Relaxed crystal structures

BaPbSnF6 (P4/nmm), relaxed in r2SCAN+rVV10:
{"group": "P4/nmm", "origin": 2, "cell": {"a": 4.242, "c": 16.844}, "sites": [["Pb", "2c", 0.25, 0.25, 0.0859], ["Ba", "2c", 0.75, 0.75, 0.262], ["Sn", "2c", 0.25, 0.25, 0.422], ["F", "2a", 0.75, 0.25, 0], ["F", "4f", 0.75, 0.25, 0.1709], ["F", "4f", 0.75, 0.25, 0.381], ["F", "2c", 0.25, 0.25, 0.2976]]}

BaPbSnF6 (Cmcm), relaxed in r2SCAN+rVV10:
{"group": "Cmcm", "cell": {"a": 6.239, "b": 18.016, "c": 5.914}, "sites": [["Ba", "4c", 0, 0.0858, 0.25], ["Pb", "4c", 0, 0.42, 0.25], ["Sn", "4c", 0, 0.7279, 0.25], ["F", "8e", 0.2544, 0, 0], ["F", "16h", 0.2084, 0.3365, 0.5246]]}

Pb2SnF6 (Cmcm), relaxed in r2SCAN+rVV10:
{"group": "Cmcm", "cell": {"a": 5.966, "b": 17.944, "c": 5.916}, "sites": [["Pb", "4c", 0, 0.0814, 0.25], ["Pb", "4c", 0, 0.4189, 0.25], ["Sn", "4c", 0, 0.7273, 0.25], ["F", "8e", 0.2455, 0, 0], ["F", "16h", 0.2199, 0.3388, 0.5271]]}

SrPbSnF6 (Cmcm), relaxed in r2SCAN+rVV10:
{"group": "Cmcm", "cell": {"a": 5.852, "b": 17.986, "c": 5.912}, "sites": [["Sr", "4c", 0, 0.0804, 0.25], ["Pb", "4c", 0, 0.4201, 0.25], ["Sn", "4c", 0, 0.7249, 0.25], ["F", "8e", 0.2422, 0, 0], ["F", "16h", 0.2258, 0.3409, 0.5292]]}

PbCdSnF6 (Cmcm), relaxed in r2SCAN+rVV10:
{"group": "Cmcm", "cell": {"a": 5.55, "b": 17.749, "c": 5.871}, "sites": [["Cd", "4c", 0, 0.0765, 0.25], ["Pb", "4c", 0, 0.4212, 0.25], ["Sn", "4c", 0, 0.7214, 0.25], ["F", "8e", 0.2315, 0, 0], ["F", "16h", 0.2418, 0.3457, 0.5351]]}

SrPbSnF6 (P4/nmm), relaxed in r2SCAN+rVV10:
{"group": "P4/nmm", "origin": 2, "cell": {"a": 4.151, "c": 16.465}, "sites": [["Sr", "2c", 0.25, 0.25, 0.0866], ["Pb", "2c", 0.75, 0.75, 0.2567], ["Sn", "2c", 0.25, 0.25, 0.4189], ["F", "2a", 0.75, 0.25, 0], ["F", "4f", 0.75, 0.25, 0.1706], ["F", "4f", 0.75, 0.25, 0.3751], ["F", "2c", 0.25, 0.25, 0.2898]]}

SrPbSnF6 (P-1), relaxed in r2SCAN+rVV10:
{"group": "P-1", "cell": {"a": 4.272, "b": 7.173, "c": 10.473, "alpha": 97.62, "beta": 105.06, "gamma": 90.6}, "sites": [["Sr", "2i", 0.2277, 0.2587, 0.4768], ["Pb", "2i", 0.0713, 0.7372, 0.2114], ["Sn", "2i", 0.5211, 0.2312, 0.142], ["F", "2i", -0.0367, 0.8308, 0.8096], ["F", "2i", 0.1824, 0.5565, 0.3956], ["F", "2i", 0.1881, 0.9219, 0.4051], ["F", "2i", 0.3884, 0.3234, 0.7173], ["F", "2i", 0.4828, 0.9439, 0.119], ["F", "2i", 0.3576, 0.7685, 0.6543]]}

SrPbSnF6 (Aem2), relaxed in r2SCAN+rVV10:
{"group": "Aem2", "cell": {"a": 16.656, "b": 5.875, "c": 5.9}, "sites": [["Sr", "4c", 0.0853, 0.25, 0.248], ["Pb", "4c", 0.2556, 0.25, 0.7849], ["Sn", "4c", 0.4197, 0.25, 0.2141], ["F", "4a", 0, 0, -0.0013], ["F", "8d", 0.1685, 0.0047, 0.9895], ["F", "8d", 0.3766, 0.001, 0.956], ["F", "4c", 0.2911, 0.25, 0.1987]]}

Sr2SnF6 (Cmcm), relaxed in r2SCAN+rVV10:
{"group": "Cmcm", "cell": {"a": 5.824, "b": 18.066, "c": 5.814}, "sites": [["Sr", "4c", 0, 0.0795, 0.25], ["Sr", "4c", 0, 0.4212, 0.25], ["Sn", "4c", 0, 0.7223, 0.25], ["F", "8e", 0.2482, 0, 0], ["F", "16h", 0.2249, 0.3431, 0.5245]]}

Sr2SnF6 (P4/nmm), relaxed in r2SCAN+rVV10:
{"group": "P4/nmm", "origin": 2, "cell": {"a": 4.142, "c": 16.311}, "sites": [["Sr", "2c", 0.25, 0.25, 0.0876], ["Sr", "2c", 0.75, 0.75, 0.2567], ["Sn", "2c", 0.25, 0.25, 0.4184], ["F", "2a", 0.75, 0.25, 0], ["F", "4f", 0.75, 0.25, 0.173], ["F", "4f", 0.75, 0.25, 0.3728], ["F", "2c", 0.25, 0.25, 0.2901]]}

Sr2SnF6 (C2/m), relaxed in r2SCAN+rVV10:
{"group": "C2/m", "cell": {"a": 5.804, "b": 5.767, "c": 17.696, "beta": 87.05}, "sites": [["Sr", "4i", 0.237, 0, 0.0813], ["Sr", "4i", 0.7077, 0, 0.2438], ["Sn", "4i", 0.2875, 0, 0.4104], ["F", "4g", 0, 0.2501, 0], ["F", "8j", -0.0265, 0.2486, 0.1626], ["F", "8j", -0.0853, 0.2721, 0.3226], ["F", "4i", 0.6315, 0, 0.4332]]}

Sr2SnF6 (P-1), relaxed in r2SCAN+rVV10:
{"group": "P-1", "cell": {"a": 4.071, "b": 4.127, "c": 17.28, "alpha": 85.91, "beta": 89.91, "gamma": 89.76}, "sites": [["Sr", "2i", 0.2492, 0.225, 0.0833], ["Sr", "2i", 0.743, 0.6725, 0.2497], ["Sn", "2i", 0.3305, 0.2301, 0.4199], ["F", "2i", 0.7498, 0.2503, -0.0009], ["F", "2i", 0.7495, 0.1987, 0.1661], ["F", "2i", 0.2457, 0.7006, 0.1668], ["F", "2i", 0.6826, 0.1407, 0.328], ["F", "2i", 0.2347, 0.6032, 0.3328], ["F", "2i", 0.7232, 0.5285, 0.4443]]}
